Relaxed surfaces of MnRhTe4 (P21/m)

Miller indices refer to the conventional cell with roughly a = 13.8 Å, b = 4.0 Å, c = 5.5 Å, beta = 90.4°. A slab's termination, or an adsorbate's site, needn't be the most stable one. Unless it was free, the lattice is the bulk crystal's, which may come from another functional.

A (100) slab (2 Mn, 2 Rh and 8 Te atoms, net moment 6.8 μB), relaxed in r2SCAN:
12
Lattice="4.0095 0 0 0 5.5646 0 0 0 26.6279" pbc="T T F"
Te 3.007 4.578 7.163
Mn 1.002 0.275 8.383
Te 3.007 1.972 9.078
Te 1.002 4.575 10.783
Rh 3.007 3.032 11.521
Te 1.002 1.588 12.527
Te 3.007 3.938 14.101
Rh 1.002 2.494 15.106
Te 3.007 0.951 15.845
Te 1.002 3.554 17.55
Mn 3.007 5.251 18.245
Te 1.002 0.948 19.465

A (10-1) slab (4 Mn, 4 Rh and 16 Te atoms, net moment 11 μB), relaxed in r2SCAN:
24
Lattice="4.0095 0 0 0 14.8527 0 0 0 24.5922" pbc="T T F"
Te 3.007 5.783 7.385
Te 3.007 14.75 8.236
Te 1.002 8.504 8.876
Te 1.002 3.173 8.991
Rh 1.002 5.826 9.106
Mn 1.002 13.317 9.359
Te 3.007 11.596 9.988
Mn 3.007 1.793 10.239
Rh 3.007 9 10.615
Te 3.007 6.267 10.774
Te 1.002 0.363 11.375
Te 3.007 3.568 12.307
Te 1.002 9.215 12.285
Te 3.007 12.42 13.218
Te 1.002 6.515 13.818
Rh 1.002 3.782 13.977
Mn 1.002 10.989 14.353
Te 1.002 1.186 14.604
Mn 3.007 14.318 15.233
Rh 3.007 6.957 15.487
Te 3.007 9.61 15.602
Te 3.007 4.278 15.716
Te 1.002 12.885 16.357
Te 1.002 6.999 17.208

A (21-1) slab (8 Mn, 8 Rh and 32 Te atoms, net moment 30.1 μB), relaxed in r2SCAN:
48
Lattice="6.8586 0 0 2.1395 15.2348 0 0 0 26.1422" pbc="T T F"
Te 4.236 1.323 8.198
Te 6.948 12.599 8.195
Te 1.386 8.897 8.267
Te 6.911 0.529 8.549
Te 3.124 5.389 8.491
Te 3.598 10.976 8.699
Rh 6.081 10.186 8.793
Rh 7.652 6.44 9.048
Te 6.685 4.071 9.058
Te 5.278 7.616 9.078
Mn 2.425 13.224 9.345
Mn 4.205 3.483 10.028
Mn 6.903 14.639 10.052
Te 4.449 14.061 10.959
Te 1.778 2.805 11.143
Te 5.909 10.272 11.323
Rh 3.598 11.538 11.406
Te 7.606 6.736 11.542
Rh 5.188 7.745 11.779
Te 8.009 12.668 11.761
Te 4.977 1.379 11.956
Te 4.302 5.287 12.116
Te 2.849 9.036 12.069
Mn 2.518 0.817 12.996
Mn 1.824 4.721 13.146
Te 0.039 0.25 14.026
Te 3.632 11.737 14.073
Te 6.223 4.159 14.186
Te 5.331 8.104 14.382
Rh 8.152 13.028 14.363
Te 5.734 14.037 14.601
Rh 2.884 9.234 14.736
Te 7.43 10.5 14.819
Te 2.564 2.732 14.999
Te 2.032 6.712 15.183
Mn 6.995 2.055 16.114
Mn 6.437 6.133 16.09
Mn 4.056 7.549 16.798
Te 4.515 1.467 17.084
Te 8.061 13.156 17.065
Rh 5.688 14.332 17.095
Rh 7.259 10.586 17.349
Te 2.883 9.797 17.443
Te 4.289 5.008 17.593
Te 1.217 0.148 17.651
Te 6.964 4.215 17.944
Te 6.392 8.174 17.947
Te 5.095 11.875 17.875

A (101) slab (4 Mn, 4 Rh and 16 Te atoms, net moment 13.2 μB), relaxed in r2SCAN:
24
Lattice="4.0095 0 0 0 14.8815 0 0 0 24.8138" pbc="T T F"
Te 1.002 6.233 7.306
Te 1.002 11.813 8.481
Te 3.007 3.21 8.822
Te 3.007 8.692 8.921
Mn 3.007 5.938 9.025
Rh 3.007 13.192 9.541
Rh 1.002 9.833 10.318
Te 1.002 14.732 10.284
Mn 1.002 2.576 10.588
Te 1.002 5.602 10.834
Te 3.007 11.3 11.265
Te 1.002 8.13 12.279
Te 3.007 2.346 12.535
Te 1.002 14.058 13.549
Te 3.007 4.874 13.98
Mn 3.007 7.9 14.225
Rh 3.007 0.643 14.496
Te 3.007 10.625 14.529
Rh 1.002 12.165 15.273
Mn 1.002 4.538 15.788
Te 1.002 1.784 15.893
Te 1.002 7.265 15.991
Te 3.007 13.544 16.333
Te 3.007 4.243 17.508

A (011) slab (8 Mn, 8 Rh and 32 Te atoms, net moment 29.4 μB), relaxed in r2SCAN:
48
Lattice="6.8586 0 0 -0.0313 13.7864 0 0 0 26.9925" pbc="T T F"
Te 6.552 2.776 7.188
Te 3.042 4.25 7.286
Mn 4.085 1.941 8.06
Rh 0.684 4.987 8.186
Te 4.478 13.068 8.18
Te 1.615 0.831 8.319
Te 1.304 7.561 8.566
Te 5.179 6.037 8.751
Rh 5.927 8.551 9.432
Mn 2.426 11.886 9.437
Te 6.73 11.057 9.849
Te 3.45 9.334 9.91
Te 0.722 4.205 10.591
Te 4.221 2.677 10.654
Mn 1.677 1.699 11.09
Rh 5.188 5.042 11.271
Te 5.965 7.557 11.782
Te 2.586 13.023 11.882
Te 6.122 0.779 11.993
Te 2.84 6.122 12.01
Rh 3.662 8.634 12.505
Mn 0.204 11.871 12.459
Te 1.261 9.454 13.204
Te 4.676 10.943 13.305
Te 1.805 2.811 13.687
Te 5.22 4.301 13.788
Mn 6.277 1.884 14.533
Rh 2.819 5.121 14.487
Te 3.641 7.632 14.983
Te 0.359 12.976 14.999
Te 3.895 0.731 15.111
Te 0.516 6.198 15.211
Rh 1.294 8.712 15.722
Mn 4.804 12.055 15.903
Te 2.26 11.078 16.339
Te 5.759 9.549 16.401
Te 6.61 2.698 17.143
Te 3.031 4.421 17.083
Mn 4.055 1.868 17.555
Rh 0.554 5.203 17.561
Te 1.302 7.717 18.242
Te 5.177 6.193 18.427
Te 4.866 12.923 18.674
Te 2.003 0.686 18.813
Rh 5.797 8.768 18.807
Mn 2.396 11.814 18.933
Te 3.439 9.505 19.707
Te 6.788 10.979 19.805

A (201) slab (6 Mn, 6 Rh and 24 Te atoms, net moment 24 μB), relaxed in r2SCAN:
36
Lattice="4.0095 0 0 0 17.7421 0 0 0 26.7139" pbc="T T F"
Te 3.007 11.288 7.409
Te 3.007 2.117 7.852
Te 3.007 4.875 8.044
Rh 1.002 12.802 8.321
Te 1.002 7.862 8.77
Te 3.007 14.399 8.824
Mn 3.007 9.514 9.591
Mn 1.002 5.42 9.948
Te 1.002 17.294 9.934
Rh 3.007 1.301 10.31
Te 1.002 11.432 10.443
Te 1.002 2.854 10.866
Te 3.007 14.576 11.699
Te 3.007 5.819 11.846
Rh 1.002 16.171 12.347
Mn 3.007 11.854 12.404
Te 3.007 8.928 12.487
Te 3.007 0.133 12.757
Te 1.002 3.141 13.957
Te 1.002 12.087 14.227
Mn 1.002 9.162 14.31
Rh 3.007 4.845 14.367
Te 1.002 15.197 14.868
Te 1.002 6.44 15.015
Te 3.007 0.42 15.848
Te 3.007 9.584 16.271
Rh 1.002 1.972 16.404
Te 3.007 3.721 16.78
Mn 3.007 15.596 16.766
Mn 1.002 11.502 17.123
Te 1.002 6.617 17.89
Te 3.007 13.153 17.944
Rh 3.007 8.214 18.393
Te 1.002 16.14 18.67
Te 1.002 1.157 18.862
Te 1.002 9.728 19.305

A (201) slab (10 Mn, 10 Rh and 40 Te atoms, net moment 36.8 μB), relaxed in r2SCAN:
60
Lattice="4.0095 0 0 0 17.7421 0 0 0 35.3617" pbc="T T F"
Te 3.007 11.207 7.397
Te 3.007 2.162 7.915
Te 3.007 4.91 8.184
Rh 1.002 12.76 8.219
Te 3.007 14.389 8.698
Te 1.002 7.838 8.933
Mn 3.007 9.507 9.675
Te 1.002 17.328 9.893
Mn 1.002 5.396 10.091
Rh 3.007 1.308 10.351
Te 1.002 11.425 10.36
Te 1.002 2.846 10.99
Te 3.007 14.538 11.569
Te 3.007 5.777 11.978
Mn 3.007 11.798 12.283
Rh 1.002 16.132 12.257
Te 3.007 8.888 12.6
Te 3.007 0.077 12.758
Te 1.002 3.102 14.138
Te 1.002 11.858 14.076
Rh 3.007 4.837 14.471
Mn 1.002 9.056 14.479
Te 1.002 15.047 14.691
Te 1.002 6.413 15.133
Te 3.007 0.326 15.96
Te 3.007 9.358 16.323
Mn 3.007 15.362 16.487
Rh 1.002 1.92 16.59
Te 3.007 3.668 16.948
Te 3.007 12.554 17.049
Te 1.002 15.467 18.313
Te 1.002 6.611 18.414
Rh 3.007 8.359 18.772
Mn 1.002 12.659 18.875
Te 1.002 0.921 19.039
Te 1.002 9.953 19.402
Te 3.007 3.865 20.228
Te 3.007 12.974 20.67
Mn 3.007 1.222 20.883
Rh 1.002 5.442 20.891
Te 3.007 7.177 21.224
Te 3.007 16.163 21.286
Te 1.002 10.202 22.603
Te 1.002 1.391 22.762
Rh 3.007 11.889 23.105
Mn 1.002 16.223 23.078
Te 1.002 4.502 23.384
Te 1.002 13.482 23.793
Te 3.007 7.433 24.371
Rh 1.002 8.97 25.011
Te 3.007 16.596 25.002
Mn 3.007 4.883 25.271
Te 3.007 10.693 25.469
Mn 1.002 0.772 25.687
Te 3.007 2.44 26.429
Te 1.002 13.632 26.664
Rh 3.007 15.261 27.142
Te 1.002 5.368 27.177
Te 1.002 8.117 27.446
Te 1.002 16.814 27.965

A (11-2) slab (10 Mn, 10 Rh and 40 Te atoms, net moment 37.5 μB), relaxed in r2SCAN:
60
Lattice="9.7605 0 0 -3.316 13.9695 0 0 0 24.8901" pbc="T T F"
Te 3.515 1.129 7.212
Te 8.425 3.294 7.303
Te 4.511 9.827 7.642
Te 6.51 6.685 7.672
Mn 6.044 1.984 7.817
Te -0.346 8.334 8.089
Rh 7.005 9.3 8.144
Te 1.737 5.069 8.152
Rh -0.79 5.741 8.16
Te -2.051 11.863 8.234
Te 3.129 13.275 8.235
Mn 0.505 12.768 8.659
Mn 2.482 2.72 9.338
Te -0.099 1.732 9.436
Te 5.013 3.617 9.649
Te 1.158 10.322 9.845
Te 3.215 6.975 9.977
Rh 5.715 6.076 10.209
Rh 3.725 9.626 10.166
Te 8.187 5.316 10.523
Te 6.175 8.692 10.451
Te 4.38 12.154 10.605
Mn -2.704 13.042 10.602
Te 3.114 0.218 10.88
Mn 8.959 3.001 11.848
Te 1.807 3.956 11.864
Te 6.393 2.08 12.049
Te -0.019 7.443 12.218
Te -2.064 10.834 12.177
Rh 0.461 10.11 12.414
Rh 2.446 6.441 12.476
Te 4.971 5.717 12.713
Te 2.926 9.109 12.672
Te 9.591 0.502 12.841
Te 1.1 12.596 13.026
Mn 3.709 13.551 13.042
Te 3.109 2.363 14.01
Mn 5.611 3.509 14.288
Te 8.287 4.397 14.285
Te 6.493 7.859 14.439
Te 4.48 11.236 14.367
Rh -0.818 6.926 14.724
Rh 6.953 10.476 14.681
Te -0.308 9.576 14.913
Te 1.749 6.229 15.045
Te -2.106 12.934 15.241
Te 6.322 0.85 15.454
Mn 0.425 13.831 15.552
Mn 2.402 3.784 16.231
Te -0.222 3.277 16.656
Te 4.958 4.688 16.656
Rh 5.662 7.251 16.746
Rh 3.697 10.811 16.73
Te 1.17 11.482 16.738
Te 3.253 8.217 16.801
Mn 0.179 0.598 17.073
Te 8.157 6.724 17.248
Te 6.158 9.867 17.218
Te 4.243 13.257 17.588
Te 2.708 1.453 17.678

A (11-1) slab (8 Mn, 8 Rh and 32 Te atoms, net moment 30.5 μB), relaxed in r2SCAN:
48
Lattice="6.8586 0 0 -2.3752 14.1598 0 0 0 27.3264" pbc="T T F"
Te 1.836 1.719 7.304
Te 0.788 5.971 8.117
Te 4.44 4.354 8.402
Te -1.147 9.428 8.627
Mn -0.218 13.73 8.757
Rh 5.286 6.785 8.89
Te 2.851 7.783 9.209
Te 4.069 12.993 9.156
Mn 1.817 3.594 9.254
Rh 3.411 10.426 9.284
Te 0.944 11.342 9.624
Te 6.137 2.795 10.135
Te 2.592 1.261 10.759
Te 5.237 6.471 11.411
Mn 0.204 0.166 11.518
Te 1.868 4.946 11.684
Te 3.576 9.993 11.805
Rh 2.826 7.397 11.86
Rh 1.267 11.177 12.311
Te 0.488 8.607 12.386
Mn -0.612 4.191 12.516
Te 2.273 13.626 12.547
Te -1.117 12.147 12.85
Te 3.887 3.359 13.602
Te 0.282 1.836 13.724
Te 2.91 7.208 14.476
Mn 4.78 1.004 14.81
Te -0.479 5.729 14.779
Te 1.305 10.748 14.94
Rh 0.526 8.178 15.015
Te 5.076 9.362 15.521
Rh -1.033 11.958 15.466
Te 2.3 0.249 15.643
Mn 3.965 5.029 15.808
Te 3.414 12.884 15.915
Te 1.577 3.934 16.567
Te 4.89 2.4 17.191
Te 0.849 8.012 17.703
Rh 5.24 8.929 18.043
Mn 2.352 1.601 18.072
Te -1.057 11.572 18.118
Te 4.582 6.362 18.17
Rh 3.365 12.57 18.436
Mn 2.011 5.624 18.57
Te 2.94 9.927 18.699
Te 6.587 0.841 18.924
Te 1.005 13.384 19.209
Te 2.332 3.476 20.022

A (31-1) slab (8 Mn, 8 Rh and 32 Te atoms, net moment 28.5 μB), relaxed in r2SCAN:
48
Lattice="6.8586 0 0 -0.2044 16.8779 0 0 0 25.8126" pbc="T T F"
Te 2.278 3.4 7.249
Te 1.549 16.326 7.632
Te 5.914 15.25 8.545
Te 3.576 12.679 8.726
Mn 1.616 5.434 8.773
Rh 1.326 13.956 8.82
Mn 2.334 1.631 9.214
Te 5.198 9.24 9.335
Te 0.52 11.549 9.564
Rh 2.853 10.325 9.679
Te 5.974 5.263 9.817
Te 1.818 7.901 9.981
Te 6.721 1.501 10.287
Te 2.693 3.849 10.732
Te 3.626 0.106 11.145
Rh 5.867 15.926 11.141
Mn 6.221 7.594 11.201
Te 1.306 14.629 11.257
Mn 0.206 3.711 11.804
Te 2.935 11.116 12.076
Te 5.055 13.529 12.061
Rh 0.516 12.17 12.162
Te 3.84 7.166 12.518
Te 6.373 9.835 12.78
Te 4.654 3.301 13.032
Te 0.329 5.97 13.295
Rh 3.653 0.966 13.651
Te 1.234 2.02 13.737
Te 5.767 16.485 13.751
Mn 3.962 9.425 14.009
Mn 4.806 5.542 14.611
Te 2.658 15.385 14.555
Te 0.542 13.03 14.667
Rh 4.956 14.088 14.672
Te 1.476 9.287 15.08
Te 4.307 11.635 15.526
Te 2.351 5.235 15.832
Te 5.053 7.873 15.996
Rh 1.315 2.811 16.134
Te 3.648 1.587 16.249
Te 5.829 3.896 16.478
Mn 1.834 11.506 16.599
Mn 2.553 7.702 17.039
Rh 2.638 16.058 16.993
Te 0.592 0.457 17.087
Te 4.909 14.764 17.268
Te 2.415 13.688 18.181
Te 1.891 9.736 18.563

A (21-1) slab (8 Mn, 8 Rh and 32 Te atoms, net moment 29.5 μB), relaxed in r2SCAN with the first 14 atoms held:
48
Lattice="6.8586 0 0 2.1395 15.2348 0 0 0 26.911" pbc="T T F"
Mn 0.314 2.103 11.879
Mn 6.199 6.203 11.907
Te 4.68 1.569 12.876
Te 8.173 13.078 12.976
Te 3.816 5.529 13.057
Te 2.867 9.513 13.158
Rh 5.851 14.383 13.244
Rh 7.315 10.542 13.486
Te 1.302 0.177 13.572
Te 7.211 4.162 13.673
Te 4.994 11.848 13.754
Te 6.347 8.122 13.854
Mn 4.828 3.488 14.823
Mn 3.855 7.587 14.851
Te 2.093 2.641 7.297
Mn 1.592 4.483 9.081
Mn 2.325 0.826 9.175
Te 6.642 0.255 9.848
Te 3.409 11.725 10.051
Te 6.043 4.057 10.206
Te 5.118 8.131 10.261
Rh 8.052 13.011 10.453
Te 1.749 6.766 10.645
Te 5.586 13.953 10.561
Rh 2.786 9.203 10.671
Te 7.269 10.422 10.782
Te 2.735 2.813 10.902
Te 2.278 2.983 15.778
Te 5.827 14.469 15.886
Rh 1.339 0.544 16.143
Te 1.41 7.022 16.059
Te 7.478 10.898 16.095
Te 5.779 1.499 16.396
Rh 5.075 11.949 16.417
Te 2.779 13.196 16.638
Te 4.83 5.378 16.814
Te 4.375 9.391 16.842
Mn 1.856 9.101 17.734
Mn 2.276 4.744 17.897
Te 1.246 0.726 18.811
Rh 5.666 1.738 18.914
Te 6.481 4.22 18.886
Te 5.246 12.262 19.094
Rh 2.859 13.367 19.158
Te 2.181 7.024 19.325
Te 3.3 2.662 19.529
Te 7.344 14.386 19.63
Te 2.333 10.86 19.684

A (001) slab (4 Mn, 4 Rh and 16 Te atoms, net moment 13.1 μB), relaxed in r2SCAN with the first 8 atoms held:
24
Lattice="4.0095 0 0 0 13.7865 0 0 0 26.1433" pbc="T T F"
Mn 3.007 1.864 11.524
Mn 1.002 11.953 11.778
Te 3.007 4.331 12.735
Te 1.002 0.769 13.019
Te 1.002 7.635 13.194
Te 3.007 11.05 13.409
Rh 1.002 5.127 14.258
Rh 3.007 8.706 14.608
Te 3.007 4.469 7.496
Te 1.002 7.572 7.653
Rh 1.002 5.288 9.075
Rh 3.007 8.536 9.135
Te 1.002 2.762 9.834
Te 3.007 13.149 10.314
Te 3.007 6.293 10.408
Te 1.002 9.625 10.421
Te 1.002 2.877 15.685
Te 3.007 6.228 15.68
Te 3.007 12.813 15.719
Te 1.002 9.274 16.297
Mn 3.007 1.641 16.971
Mn 1.002 11.852 17.281
Te 1.002 0.551 18.465
Te 3.007 10.854 18.72
